Relaxed point defects in ZnMgLiGaTe4 (I-4)

Each is one defect in a periodic cell, named by the atoms that it adds and removes. Nearby atoms may have rearranged, and its site needn't be the most stable one. Unless it was free, the lattice is the bulk crystal's, which may come from another functional.

One Te vacancy (Ga6Li6Mg6Te23Zn6, charge +2), relaxed in r2SCAN:
47
Lattice="3.1497 -9.4491 -6.1391 3.1497 9.4491 -6.1391 9.4491 -3.1497 6.1391" pbc="T T T"
Mg 6.271 -3.24 -9.17
Te 4.636 -1.524 -7.682
Te 7.965 -4.817 -7.618
Te 10.882 -1.532 -7.567
Te 4.581 4.796 -7.583
Li 6.269 -6.345 -6.155
Zn 3.177 -3.125 -6.168
Zn 9.404 -3.241 -6.1
Li 6.195 -0.121 -6.012
Te 7.854 -8.006 -4.673
Te 4.805 -4.613 -4.669
Te 14.083 -1.723 -4.68
Te 4.799 1.703 -4.666
Te 4.672 7.943 -4.666
Te 11.049 -4.661 -4.622
Te 7.866 -1.693 -4.617
Te 11.094 1.681 -4.589
Te 7.778 4.712 -4.564
Ga 6.649 -9.907 -3.469
Mg 2.686 -5.876 -3.505
Ga 12.55 -3.164 -3.059
Ga 6.268 -3.112 -3.055
Mg 3.164 0.006 -3.126
Mg 9.491 -6.367 -3.034
Mg 9.455 -0.011 -3.03
Ga 6.3 3.12 -3.031
Te 7.745 -4.728 -1.561
Te 1.5 1.617 -1.555
Te 11.172 -7.942 -1.489
Te 4.825 -1.584 -1.511
Te 11.118 -1.638 -1.485
Te 7.811 1.637 -1.495
Te 11.118 4.697 -1.472
Li 3.158 -3.126 -0.056
Zn 6.371 -0.016 -0.057
Li 9.457 -9.41 -0.037
Li 9.429 -3.185 -0.019
Zn 12.563 -0.032 0.015
Li 9.461 3.159 0.026
Zn 6.616 -5.868 0.444
Te 10.986 -4.842 1.488
Te 7.906 -1.497 1.495
Te 10.972 1.456 1.485
Ga 9.45 -0.018 3.037
Ga 9.463 -6.241 3.119
Mg 6.333 -3.113 3.136
Zn 9.459 -3.078 6.048

One Te vacancy (Ga6Li6Mg6Te23Zn6, charge -2), loosely relaxed in r2SCAN:
47
Lattice="3.1497 -9.4491 -6.1391 3.1497 9.4491 -6.1391 9.4491 -3.1497 6.1391" pbc="T T T"
Mg 6.354 -3.131 -9.237
Ga 8.926 0.432 -9.208
Mg 6.918 2.779 -8.74
Te 4.643 4.647 -7.797
Te 10.797 -1.311 -7.654
Te 7.99 -4.723 -7.584
Te 4.729 -1.507 -7.562
Zn 8.628 2.913 -6.519
Zn 9.558 -3.053 -6.174
Li 6.566 0.283 -6.219
Zn 3.188 3.178 -6.172
Li 6.274 6.212 -6.245
Li 6.352 -6.326 -6.12
Zn 3.215 -3.214 -6.089
Li 12.645 -0.041 -6.028
Te 10.911 1.748 -4.818
Te 4.772 7.845 -4.757
Te 7.9 -7.991 -4.673
Te 7.86 -1.645 -4.662
Te 11.104 -4.58 -4.604
Te 4.787 1.7 -4.626
Te 7.809 4.716 -4.554
Te 4.775 -4.72 -4.541
Te 14.369 -1.665 -4.447
Ga 12.511 3.068 -3.161
Mg 9.405 -6.286 -3.094
Ga 6.349 -3.164 -3.09
Mg 3.159 -0.013 -3.072
Mg 9.526 0.03 -3.134
Ga 6.302 3.234 -3.051
Ga 12.693 -3.14 -3.035
Mg 9.314 6.452 -2.978
Te 7.816 1.627 -1.555
Te 11.071 4.697 -1.579
Te 11.158 -7.904 -1.516
Te 7.62 -4.806 -1.494
Te 4.87 -1.614 -1.527
Te 11.132 -1.634 -1.499
Te 1.461 1.582 -1.493
Li 9.387 -3.25 -0.058
Zn 6.346 0.039 -0.022
Li 9.462 3.164 -0.001
Zn 12.577 6.176 0.024
Te 11 -4.864 1.489
Te 7.915 -1.502 1.498
Te 11.004 1.465 1.512
Ga 9.458 -0.028 3.06

One Li vacancy (Ga6Li5Mg6Te24Zn6, charge -1), relaxed in r2SCAN:
47
Lattice="3.1497 -9.4491 -6.1391 3.1497 9.4491 -6.1391 9.4491 -3.1497 6.1391" pbc="T T T"
Ga 9.42 0.039 -9.176
Mg 6.267 -3.091 -9.135
Mg 6.339 3.097 -9.146
Te 7.984 -4.754 -7.642
Te 10.922 -1.535 -7.648
Te 4.616 4.754 -7.643
Te 4.686 -1.417 -7.54
Te 7.909 1.419 -7.549
Zn 3.209 -3.112 -6.17
Zn 9.399 3.108 -6.195
Zn 3.158 -9.448 -6.131
Li 6.295 -6.284 -6.14
Zn 9.42 -3.107 -6.093
Zn 3.177 3.106 -6.103
Te 7.728 -1.622 -4.734
Te 4.86 1.614 -4.74
Te 7.832 -7.973 -4.631
Te 4.746 -4.638 -4.611
Te 11.06 -4.611 -4.63
Te 14.142 -1.683 -4.62
Te 11.048 1.677 -4.648
Te 7.837 4.615 -4.643
Te 4.764 7.975 -4.624
Mg 9.453 -6.296 -3.068
Ga 6.338 -3.131 -3.115
Mg 3.21 0.029 -3.133
Mg 9.392 -0.039 -3.131
Ga 6.245 3.134 -3.114
Mg 9.44 6.293 -3.071
Ga 12.622 -3.183 -3.027
Te 11.154 -7.898 -1.501
Te 7.755 -4.696 -1.512
Te 4.836 -1.617 -1.524
Te 11.11 -1.596 -1.529
Te 1.49 1.602 -1.53
Te 7.76 1.619 -1.53
Te 11.137 4.684 -1.508
Li 9.46 -9.45 0.004
Li 9.453 -3.154 -0.012
Li 3.153 -3.145 -0.005
Zn 6.294 0.007 -0.017
Li 9.445 3.139 0
Te 10.995 -4.834 1.497
Te 7.91 -1.466 1.501
Te 11.013 1.479 1.522
Ga 9.453 -6.313 3.057
Ga 9.458 0.007 3.065

One Mg vacancy (Ga6Li6Mg5Te24Zn6, charge -2), relaxed in r2SCAN:
47
Lattice="3.1497 -9.4491 -6.1391 3.1497 9.4491 -6.1391 9.4491 -3.1497 6.1391" pbc="T T T"
Mg 6.301 -3.122 -9.212
Ga 9.406 0.018 -9.148
Te 7.93 1.621 -7.792
Te 4.683 4.674 -7.775
Te 7.966 -4.773 -7.64
Te 4.608 -1.536 -7.644
Te 10.95 -1.543 -7.638
Li 6.362 0.063 -6.229
Zn 9.415 3.046 -6.219
Zn 3.194 3.234 -6.223
Li 6.248 6.243 -6.218
Li 6.244 -6.248 -6.059
Zn 3.237 -3.179 -6.066
Zn 9.456 -3.146 -6.146
Li 12.664 -0.069 -6.055
Zn 15.661 -3.11 -6.047
Te 7.844 -1.653 -4.661
Te 4.746 1.681 -4.658
Te 7.844 4.602 -4.665
Te 4.785 7.962 -4.655
Te 7.84 -7.989 -4.619
Te 11.037 -4.632 -4.622
Te 11.074 1.693 -4.647
Te 4.67 -4.68 -4.514
Te 14.239 -1.613 -4.486
Ga 6.266 -3.183 -3.161
Ga 12.644 -3.11 -3.133
Mg 3.135 0.006 -3.065
Mg 9.486 -0.002 -3.094
Ga 6.288 3.154 -3.099
Mg 9.446 6.277 -3.075
Mg 9.431 -6.301 -3.036
Ga 12.635 3.112 -3.001
Te 11.134 -7.904 -1.475
Te 7.751 -4.664 -1.506
Te 4.843 -1.611 -1.526
Te 11.135 -1.62 -1.51
Te 1.453 1.611 -1.478
Te 7.776 1.614 -1.527
Te 11.125 4.7 -1.491
Li 9.46 -3.157 -0.007
Zn 6.287 0.006 -0.007
Li 9.444 3.162 0.006
Te 10.977 -4.829 1.515
Te 7.914 -1.469 1.504
Te 10.988 1.47 1.507
Ga 9.446 0.011 3.093

One Mg vacancy (Ga6Li6Mg5Te24Zn6, charge -1, atomic moments summing to 0.6 μB), relaxed in r2SCAN:
47
Lattice="3.1497 -9.4491 -6.1391 3.1497 9.4491 -6.1391 9.4491 -3.1497 6.1391" pbc="T T T"
Zn 6.259 0.015 -12.186
Mg 6.301 -3.144 -9.207
Ga 9.447 -0.002 -9.192
Te 7.935 1.615 -7.823
Te 4.662 4.667 -7.832
Te 7.969 -4.773 -7.629
Te 4.606 -1.568 -7.62
Te 10.949 -1.528 -7.611
Li 6.306 0.07 -6.233
Li 6.252 6.224 -6.244
Li 6.256 -6.274 -6.062
Zn 9.448 -3.145 -6.141
Zn 3.182 -3.191 -6.041
Li 12.676 -0.043 -6.031
Te 7.828 -1.64 -4.68
Te 4.74 1.691 -4.663
Te 11.054 1.704 -4.667
Te 7.827 4.609 -4.662
Te 4.801 7.934 -4.651
Te 7.857 -7.982 -4.627
Te 11.046 -4.63 -4.629
Te 4.699 -4.679 -4.496
Te 14.267 -1.654 -4.444
Ga 6.273 -3.142 -3.125
Ga 12.618 -3.14 -3.099
Mg 3.136 0.013 -3.067
Mg 9.473 0.005 -3.099
Ga 6.284 3.148 -3.092
Mg 9.441 6.286 -3.074
Mg 9.445 -6.3 -3.03
Ga 12.607 3.14 -3.021
Te 11.145 -7.919 -1.474
Te 7.765 -4.646 -1.511
Te 4.832 -1.599 -1.513
Te 11.124 -1.62 -1.516
Te 1.461 1.612 -1.471
Te 7.777 1.617 -1.528
Te 11.122 4.709 -1.478
Zn 6.259 -6.341 -0.094
Zn 12.639 0.07 -0.095
Li 9.456 -3.14 0
Zn 6.306 0.005 -0.01
Li 9.446 3.153 0.002
Te 10.969 -4.816 1.514
Te 7.914 -1.468 1.51
Te 10.997 1.467 1.492
Ga 9.462 0.002 3.084

One Zn vacancy (Ga6Li6Mg6Te24Zn5, charge -2), relaxed in r2SCAN:
47
Lattice="3.1497 -9.4491 -6.1391 3.1497 9.4491 -6.1391 9.4491 -3.1497 6.1391" pbc="T T T"
Mg 6.373 -3.048 -9.288
Mg 6.223 3.045 -9.282
Ga 9.446 -0.125 -9.238
Te 7.964 -4.746 -7.66
Te 4.608 -1.53 -7.659
Te 7.989 1.504 -7.678
Te 4.639 4.739 -7.69
Te 10.978 -1.561 -7.614
Li 6.267 -6.359 -6.214
Li 6.291 0.004 -6.153
Zn 9.478 -3.171 -6.144
Li 12.692 -0.06 -6.067
Zn 9.421 3.106 -6.15
Li 6.247 6.317 -6.081
Te 14.187 -1.826 -4.69
Te 11.059 1.637 -4.671
Te 4.741 8.078 -4.709
Te 7.834 -7.987 -4.617
Te 4.751 -4.654 -4.647
Te 11.053 -4.63 -4.606
Te 7.827 -1.697 -4.637
Te 4.731 1.675 -4.627
Te 7.857 4.621 -4.626
Mg 9.448 -6.314 -3.059
Ga 6.255 -3.158 -3.075
Ga 12.615 -3.06 -3.092
Mg 9.446 -0.002 -3.07
Ga 6.284 3.159 -3.082
Mg 3.045 0.076 -2.996
Ga 12.515 3.159 -3.041
Mg 9.551 6.221 -2.991
Te 11.14 -7.911 -1.514
Te 7.748 -4.687 -1.499
Te 4.804 -1.602 -1.507
Te 11.094 -1.607 -1.467
Te 7.758 1.62 -1.51
Te 11.263 4.725 -1.451
Te 1.353 1.589 -1.45
Li 9.486 3.229 -0.087
Zn 12.597 -6.289 -0.006
Li 9.432 -3.159 0.045
Zn 6.296 -0.007 0.021
Zn 12.597 0.045 -0.01
Te 10.985 -4.848 1.524
Te 7.915 -1.45 1.53
Te 10.996 1.54 1.477
Ga 9.555 0.007 3.089

One Zn vacancy (Ga6Li6Mg6Te24Zn5, charge -1, atomic moments summing to 0.6 μB), relaxed in r2SCAN:
47
Lattice="3.1497 -9.4491 -6.1391 3.1497 9.4491 -6.1391 9.4491 -3.1497 6.1391" pbc="T T T"
Mg 6.311 -3.082 -9.254
Ga 9.455 -0.043 -9.202
Mg 6.285 3.072 -9.24
Te 7.961 -4.744 -7.671
Te 4.634 4.743 -7.692
Te 10.955 -1.579 -7.636
Te 4.604 -1.548 -7.624
Te 7.995 1.518 -7.623
Li 6.263 -6.35 -6.224
Zn 9.453 -3.17 -6.139
Li 12.713 -0.097 -6.11
Li 6.284 0 -6.128
Zn 9.449 3.129 -6.129
Zn 3.154 3.19 -6.148
Li 6.22 6.352 -6.12
Te 11.082 1.625 -4.661
Te 4.645 8.168 -4.653
Te 7.831 -7.979 -4.628
Te 4.76 -4.658 -4.646
Te 11.055 -4.633 -4.617
Te 14.288 -1.91 -4.643
Te 7.824 -1.697 -4.625
Te 4.733 1.681 -4.63
Te 7.834 4.638 -4.637
Mg 9.445 -6.312 -3.054
Ga 6.256 -3.162 -3.069
Ga 12.608 -3.124 -3.062
Mg 9.437 0.004 -3.066
Ga 6.284 3.158 -3.086
Ga 12.541 3.168 -3.06
Mg 3.059 0.066 -3.02
Mg 9.545 6.219 -3.023
Te 11.142 -7.931 -1.518
Te 7.754 -4.682 -1.497
Te 4.801 -1.595 -1.511
Te 11.118 -1.602 -1.488
Te 1.351 1.573 -1.473
Te 7.76 1.636 -1.508
Te 11.271 4.736 -1.47
Li 9.484 3.238 -0.09
Zn 12.587 -6.313 0.005
Li 9.446 -3.156 0.024
Zn 6.298 -0.002 0.002
Te 10.988 -4.848 1.506
Te 7.909 -1.453 1.502
Te 10.983 1.523 1.465
Ga 9.529 -0.012 3.063

One Ga vacancy (Ga5Li6Mg6Te24Zn6, charge -3), relaxed in r2SCAN:
47
Lattice="3.1497 -9.4491 -6.1391 3.1497 9.4491 -6.1391 9.4491 -3.1497 6.1391" pbc="T T T"
Mg 6.348 -3.224 -9.108
Mg 6.296 3.157 -9.131
Te 8.027 -4.773 -7.711
Te 4.598 -1.532 -7.669
Te 10.906 -1.527 -7.639
Te 8.018 1.558 -7.615
Te 4.586 4.747 -7.587
Li 6.375 -6.192 -6.19
Zn 9.253 -3.14 -6.213
Li 12.598 -0.004 -6.138
Li 6.181 0.089 -6.089
Zn 3.161 2.969 -6.065
Li 6.406 6.226 -6.061
Zn 3.169 9.424 -6.141
Te 7.856 -8.023 -4.691
Te 11.049 -4.591 -4.731
Te 4.739 -4.627 -4.615
Te 14.156 -1.68 -4.615
Te 7.808 -1.6 -4.621
Te 4.786 1.748 -4.555
Te 11.068 1.685 -4.644
Te 7.828 4.544 -4.567
Te 4.761 7.961 -4.619
Mg 9.469 -6.308 -3.184
Mg 3.247 0.056 -3.154
Ga 6.309 -9.425 -3.075
Ga 12.548 -3.174 -3.101
Ga 6.295 -3.099 -3.081
Mg 9.356 6.215 -3.124
Mg 9.362 0.112 -2.976
Ga 12.594 3.12 -3.048
Te 7.821 -4.686 -1.597
Te 11.083 -1.617 -1.568
Te 11.124 -7.91 -1.536
Te 4.828 -1.62 -1.486
Te 1.497 1.604 -1.483
Te 7.695 1.652 -1.545
Te 11.118 4.668 -1.485
Zn 6.482 -0.009 -0.066
Zn 12.589 -6.292 -0.001
Li 9.45 -3.157 -0.013
Li 9.403 3.018 -0.043
Zn 6.294 -6.127 0.052
Te 10.986 -4.832 1.529
Te 10.998 1.454 1.518
Te 7.921 -1.538 1.575
Ga 9.484 -0.026 3.063

One Ga vacancy (Ga5Li6Mg6Te24Zn6, charge -2, atomic moments summing to 0.6 μB), relaxed in r2SCAN:
47
Lattice="3.1497 -9.4491 -6.1391 3.1497 9.4491 -6.1391 9.4491 -3.1497 6.1391" pbc="T T T"
Mg 6.353 -3.227 -9.156
Ga 9.445 0.009 -9.199
Mg 6.302 3.158 -9.149
Te 8.013 -4.804 -7.669
Te 4.617 -1.527 -7.67
Te 10.915 -1.536 -7.645
Te 8.013 1.562 -7.612
Te 4.596 4.737 -7.583
Li 6.343 -6.247 -6.167
Zn 9.309 -3.147 -6.208
Li 6.168 0.124 -6.091
Zn 3.165 2.966 -6.091
Li 6.403 6.186 -6.037
Te 7.836 -8.009 -4.664
Te 11.049 -4.586 -4.706
Te 7.787 -1.608 -4.657
Te 11.076 1.689 -4.653
Te 4.745 -4.624 -4.627
Te 14.157 -1.68 -4.62
Te 4.772 7.953 -4.627
Te 4.761 1.78 -4.493
Te 7.85 4.483 -4.502
Mg 9.468 -6.305 -3.158
Ga 12.562 -3.16 -3.097
Ga 6.297 -3.111 -3.088
Mg 3.21 0.036 -3.145
Mg 9.369 0.099 -3.05
Mg 9.388 6.237 -3.138
Ga 12.604 3.116 -3.046
Te 7.813 -4.678 -1.586
Te 11.071 -1.612 -1.573
Te 11.128 -7.909 -1.534
Te 4.814 -1.641 -1.487
Te 1.483 1.601 -1.497
Te 7.749 1.667 -1.489
Te 11.138 4.688 -1.501
Zn 6.375 0.007 -0.067
Li 9.456 -9.457 -0.003
Zn 12.599 -6.289 -0.012
Zn 6.301 -6.142 0.04
Li 9.453 -3.161 -0.015
Zn 0.022 -0.018 0.003
Li 9.445 3.122 -0.017
Te 10.983 -4.843 1.519
Te 7.913 -1.497 1.513
Te 10.994 1.442 1.494
Ga 9.468 -0.02 3.057

One interstitial Te atom (Ga6Li6Mg6Te25Zn6, charge -2), loosely relaxed in r2SCAN:
49
Lattice="3.1497 -9.4491 -6.1391 3.1497 9.4491 -6.1391 9.4491 -3.1497 6.1391" pbc="T T T"
Mg 6.446 -2.819 -9.081
Te 4.688 4.736 -7.83
Te 8.007 1.523 -7.667
Te 7.936 -4.575 -7.578
Te 10.928 -1.625 -7.595
Te 4.596 -1.406 -7.567
Li 6.358 -6.366 -6.25
Zn 3.176 3.301 -6.178
Li 6.398 0.008 -6.078
Zn 9.458 -3.088 -6.01
Te 7.557 4.842 -5.063
Te 4.724 1.661 -4.77
Te 4.851 -4.608 -4.711
Te 14.161 -1.669 -4.674
Te 10.978 1.721 -4.68
Te 4.864 8.082 -4.657
Te 7.917 -8.064 -4.645
Te 11.145 -4.579 -4.587
Te 7.928 -1.56 -4.478
Ga 5.995 3.495 -3.428
Mg 3.249 -6.327 -3.172
Mg 3.135 0.033 -3.155
Mg 9.533 -6.346 -3.112
Ga 6.339 -3.121 -3.083
Ga 6.396 -9.456 -3.03
Ga 12.583 -3.016 -3.01
Mg 9.321 0.34 -2.776
Mg 8.954 5.362 -2.638
Te 7.862 2.62 -1.953
Te 11.172 -7.999 -1.591
Te 7.805 -4.698 -1.565
Te 4.937 -1.461 -1.602
Te 1.433 1.596 -1.609
Te 11.092 -1.492 -1.496
Te 11.29 4.436 -1.26
Li 3.013 -2.881 -0.369
Zn 12.601 -6.353 -0.081
Li 9.439 -9.421 -0.029
Zn 6.221 -6.2 -0.029
Zn 0.051 0.019 -0.047
Li 9.285 -3.01 0.106
Te 8.614 0.568 0.357
Zn 6.303 -0.586 0.521
Li 9.796 3.012 0.538
Te 10.985 -4.835 1.422
Te 11.559 1.493 1.893
Te 7.453 -2.351 2.064
Ga 9.205 -0.314 2.777
Ga 9.441 -6.311 3.002

One interstitial Te atom (Ga6Li6Mg6Te25Zn6, charge -1, atomic moments summing to 0.6 μB), loosely relaxed in r2SCAN:
49
Lattice="3.1497 -9.4491 -6.1391 3.1497 9.4491 -6.1391 9.4491 -3.1497 6.1391" pbc="T T T"
Ga 9.477 -0.012 -9.105
Mg 6.418 -2.974 -9.032
Te 4.693 4.723 -7.763
Te 4.633 -1.46 -7.555
Te 7.973 1.534 -7.596
Te 7.931 -4.701 -7.505
Te 10.908 -1.583 -7.53
Zn 3.193 3.199 -6.214
Li 6.307 -6.414 -6.129
Zn 9.427 3.181 -6.108
Zn 9.448 -3.118 -5.992
Li 6.364 0.006 -6.049
Te 7.656 4.789 -4.875
Te 4.808 -4.622 -4.679
Te 14.172 -1.692 -4.663
Te 4.702 1.64 -4.694
Te 11.095 1.662 -4.691
Te 7.856 -8.062 -4.559
Te 11.114 -4.619 -4.588
Te 4.811 8.037 -4.568
Te 7.859 -1.627 -4.488
Ga 5.953 3.436 -3.319
Mg 3.225 -6.339 -3.136
Mg 9.48 -6.318 -3.055
Mg 3.064 0.049 -3.069
Ga 6.276 -3.162 -3.043
Ga 12.642 -3.109 -3.034
Mg 9.433 0.127 -2.9
Mg 9.156 5.756 -2.694
Te 8.112 2.592 -2.212
Te 11.181 -7.913 -1.582
Te 4.797 -1.561 -1.574
Te 1.445 1.683 -1.569
Te 7.761 -4.702 -1.516
Te 11.145 -1.604 -1.499
Te 11.319 4.566 -1.335
Li 2.996 -2.98 -0.18
Li 9.54 -9.434 -0.062
Te 8.36 0.715 -0.113
Zn 12.586 -6.319 -0.032
Zn 0.124 0.059 -0.023
Li 9.35 -3.099 0.053
Li 9.709 3.106 0.328
Zn 6.13 -0.513 0.419
Te 10.986 -4.825 1.468
Te 11.429 1.541 1.689
Te 7.605 -2.088 1.886
Ga 9.355 -0.021 2.731
Ga 9.474 -6.321 3.026

One interstitial Te atom (Ga6Li6Mg6Te25Zn6, charge -3, atomic moments summing to 0.6 μB), loosely relaxed in r2SCAN:
49
Lattice="3.1497 -9.4491 -6.1391 3.1497 9.4491 -6.1391 9.4491 -3.1497 6.1391" pbc="T T T"
Mg 6.382 -2.879 -9.122
Te 4.679 4.737 -7.875
Te 8.041 1.555 -7.682
Te 7.859 -4.573 -7.569
Te 4.629 -1.424 -7.574
Te 10.919 -1.634 -7.529
Li 6.401 -6.392 -6.135
Li 6.416 0.031 -6.105
Zn 9.415 -3.115 -5.995
Te 7.54 4.886 -5.095
Te 4.748 1.697 -4.778
Te 4.846 -4.554 -4.69
Te 14.243 -1.685 -4.742
Te 8.019 -8.072 -4.582
Te 11.161 -4.632 -4.628
Te 10.957 1.763 -4.649
Te 4.895 8.043 -4.593
Te 7.913 -1.549 -4.474
Ga 5.981 3.581 -3.432
Mg 3.263 -6.316 -3.196
Ga 12.691 -3.072 -3.109
Mg 3.157 0.098 -3.133
Ga 6.446 -9.464 -3.002
Mg 9.538 -6.27 -3.015
Ga 6.32 -3.079 -3.042
Mg 9.295 0.351 -2.77
Mg 8.91 5.317 -2.603
Te 7.789 2.667 -1.937
Te 11.203 -1.561 -1.658
Te 4.886 -1.44 -1.584
Te 11.147 -7.889 -1.495
Te 7.811 -4.619 -1.511
Te 1.545 1.58 -1.504
Te 11.284 4.403 -1.195
Li 2.963 -2.871 -0.399
Zn 0.143 -0.033 -0.057
Zn 12.617 0.095 -0.11
Li 9.442 -9.39 0.01
Zn 12.545 -6.258 -0.01
Zn 6.222 -6.157 -0.012
Te 8.703 0.119 0.031
Li 9.259 -2.767 0.12
Li 9.587 2.765 0.352
Zn 6.305 -0.67 0.556
Te 10.945 -4.716 1.462
Te 11.476 1.48 1.783
Te 7.401 -2.406 2.158
Ga 9.266 -0.269 2.792
Ga 9.426 -6.25 3.018

One interstitial Ga atom (Ga7Li6Mg6Te24Zn6, charge +3), relaxed in r2SCAN:
49
Lattice="3.1497 -9.4491 -6.1391 3.1497 9.4491 -6.1391 9.4491 -3.1497 6.1391" pbc="T T T"
Ga 9.193 -0.014 -9.279
Mg 6.283 -3.138 -9.237
Mg 6.261 3.144 -9.206
Te 10.891 -1.549 -7.805
Te 8.045 -4.72 -7.741
Te 4.54 -1.601 -7.686
Te 4.621 4.762 -7.656
Te 7.921 1.512 -7.637
Li 6.308 -6.152 -6.267
Zn 15.653 -3.148 -6.17
Li 6.234 -0.069 -6.201
Zn 3.218 3.107 -6.173
Zn 9.451 3.091 -6.17
Li 6.271 6.27 -6.157
Li 12.577 -0.045 -6.035
Zn 9.25 -3.368 -5.888
Zn 3.259 -2.936 -5.859
Te 7.778 4.543 -4.752
Te 4.692 7.945 -4.751
Te 11.132 -4.618 -4.68
Te 4.758 1.619 -4.658
Te 11.059 1.665 -4.674
Te 7.897 -8.049 -4.586
Te 4.76 -4.659 -4.64
Te 7.793 -1.658 -4.638
Te 14.117 -1.694 -4.62
Mg 9.467 -6.089 -3.078
Ga 6.27 -3.151 -3.088
Mg 3.137 0.006 -3.078
Mg 9.475 -0.01 -3.1
Ga 6.305 3.092 -3.143
Ga 12.569 3.095 -3.059
Mg 9.403 6.038 -3.141
Ga 12.56 -3.109 -3.042
Ga 9.439 -9.455 -2.942
Te 11.136 -7.928 -1.607
Te 7.809 1.639 -1.551
Te 7.712 -4.677 -1.507
Te 4.773 -1.663 -1.528
Te 11.102 -1.602 -1.484
Te 11.104 4.639 -1.511
Te 1.499 1.592 -1.444
Zn 6.311 -0.02 -0.277
Li 9.468 -3.227 -0.104
Li 9.461 3.113 -0.012
Te 11.05 1.471 1.425
Te 10.894 -4.789 1.549
Te 7.853 -1.4 1.576
Ga 9.697 0.017 3.053

Te in place of one Li atom (Ga6Li5Mg6Te25Zn6, charge +1), loosely relaxed in r2SCAN:
48
Lattice="3.1497 -9.4491 -6.1391 3.1497 9.4491 -6.1391 9.4491 -3.1497 6.1391" pbc="T T T"
Mg 6.448 -3.101 -9.263
Mg 6.393 3.1 -9.148
Te 4.425 -1.709 -7.768
Te 11.01 -1.506 -7.741
Te 8.035 1.441 -7.652
Te 4.668 4.804 -7.693
Te 8.009 -4.709 -7.613
Zn 9.589 -3.119 -6.288
Li 6.309 -6.318 -6.186
Zn 9.452 3.065 -6.194
Li 12.607 -0.045 -6.117
Te 5.573 -0.385 -5.469
Te 7.897 -7.941 -4.71
Te 11.093 1.664 -4.662
Te 7.879 4.612 -4.7
Te 4.832 8.019 -4.687
Te 4.783 -4.667 -4.644
Te 11.066 -4.562 -4.627
Te 14.199 -1.653 -4.63
Te 7.976 -1.848 -4.535
Te 4.39 2.056 -4.383
Ga 6.368 -9.38 -3.132
Mg 9.478 -6.313 -3.084
Ga 12.569 -3.007 -3.132
Mg 3.168 -0.127 -3.059
Mg 9.486 0.075 -3.074
Ga 6.301 -3.27 -3.004
Ga 6.38 3.272 -3.047
Te 11.094 -7.999 -1.533
Te 7.808 -4.755 -1.474
Te 4.898 -1.646 -1.488
Te 11.115 -1.574 -1.484
Te 1.477 1.575 -1.513
Te 7.774 1.639 -1.544
Te 11.134 4.683 -1.526
Zn 12.474 0.232 -0.139
Li 9.465 -3.169 -0.025
Li 3.175 -3.143 0.002
Zn 6.349 0.007 -0.011
Li 9.421 3.21 -0.032
Zn 12.481 -6.458 0.07
Te 7.983 -1.459 1.446
Te 10.971 -4.846 1.475
Te 10.951 1.604 1.542
Ga 9.441 -6.296 3.046
Mg 6.367 -3.152 2.995
Ga 9.49 -0.023 3.063
Zn 9.45 -3.161 6.118

Te in place of one Li atom (Ga6Li5Mg6Te25Zn6, charge -1), relaxed in r2SCAN:
48
Lattice="3.1497 -9.4491 -6.1391 3.1497 9.4491 -6.1391 9.4491 -3.1497 6.1391" pbc="T T T"
Mg 6.246 -3.033 -9.21
Mg 6.292 3.024 -8.861
Te 7.852 -4.755 -7.758
Te 10.869 -1.47 -7.657
Te 4.62 4.794 -7.486
Te 7.957 1.364 -7.375
Te 5.314 -1.736 -6.735
Zn 9.102 -2.937 -6.338
Zn 3.167 -9.365 -6.101
Li 6.357 -6.289 -6.07
Zn 9.44 3.115 -6.085
Zn 3.23 3.04 -6.041
Li 6.311 6.361 -6.008
Zn 3.423 -3.375 -5.808
Te 10.74 -4.382 -4.942
Te 14.191 -1.406 -4.711
Te 4.942 1.574 -4.695
Te 7.863 4.631 -4.57
Te 4.775 8.107 -4.567
Te 7.966 -7.881 -4.542
Te 7.744 -1.611 -4.497
Te 11.07 1.699 -4.521
Te 4.874 -4.892 -4.253
Ga 12.295 -2.724 -3.502
Mg 3.308 -0.008 -3.058
Ga 6.262 3.149 -3.062
Ga 6.316 -9.272 -3.016
Mg 9.677 -6.176 -3.008
Mg 9.381 0.09 -2.966
Ga 12.635 3.163 -2.969
Mg 9.446 6.317 -2.993
Ga 6.418 -3.217 -2.899
Te 13.107 -5.017 -2.798
Te 11.095 -1.547 -1.505
Te 1.577 1.589 -1.483
Te 11.261 -7.912 -1.397
Te 4.902 -1.633 -1.391
Te 7.756 1.709 -1.404
Te 11.148 4.723 -1.416
Te 7.896 -4.741 -1.345
Li 9.391 -9.32 -0.049
Li 9.586 -3.19 0.12
Zn 6.353 0.015 0.095
Li 9.45 3.243 0.173
Te 11.031 1.374 1.493
Te 11.127 -4.923 1.605
Te 7.966 -1.495 1.581
Ga 9.522 -0.016 3.134

Li in place of one Te atom (Ga6Li7Mg6Te23Zn6, charge +1), relaxed in r2SCAN:
48
Lattice="3.1497 -9.4491 -6.1391 3.1497 9.4491 -6.1391 9.4491 -3.1497 6.1391" pbc="T T T"
Mg 6.447 -3.148 -9.377
Ga 8.974 0.407 -8.88
Te 4.777 -1.469 -7.758
Te 8.05 -4.767 -7.73
Te 10.847 -1.411 -7.717
Te 4.697 4.777 -7.678
Li 6.862 0.257 -6.715
Zn 9.6 -3.148 -6.269
Li 6.448 -6.293 -6.177
Zn 3.202 3.11 -6.209
Li 5.021 -1.303 -4.906
Te 4.927 1.618 -4.797
Te 11.141 -4.621 -4.699
Te 4.894 -4.54 -4.719
Te 14.192 -1.698 -4.727
Te 7.912 -1.647 -4.741
Te 11.182 1.689 -4.678
Te 7.823 4.691 -4.678
Te 4.863 8.038 -4.684
Te 7.756 -7.979 -4.562
Mg 2.996 -6.061 -3.408
Mg 9.486 -6.331 -3.222
Ga 6.404 -3.088 -3.055
Ga 12.632 -3.113 -3.143
Mg 9.48 0.049 -3.106
Mg 3.131 0.199 -3.052
Ga 6.371 3.118 -3.095
Te 11.184 -7.86 -1.584
Te 7.871 -4.663 -1.574
Te 11.165 -1.605 -1.58
Te 4.88 -1.516 -1.595
Te 11.168 4.739 -1.635
Te 7.817 1.624 -1.508
Te 1.474 1.712 -1.49
Zn 12.681 -6.268 -0.172
Li 9.492 -9.48 -0.137
Li 3.184 -3.049 -0.095
Zn 0.085 -0.088 -0.054
Li 9.567 3.173 -0.074
Li 9.514 -3.107 -0.005
Zn 6.261 0.1 0.063
Zn 6.657 -5.894 0.347
Te 11.137 -4.775 1.45
Te 11.073 1.45 1.428
Te 7.929 -1.435 1.454
Ga 9.556 -6.241 3.032
Ga 9.492 0.03 2.997
Mg 6.252 -3.003 3.077
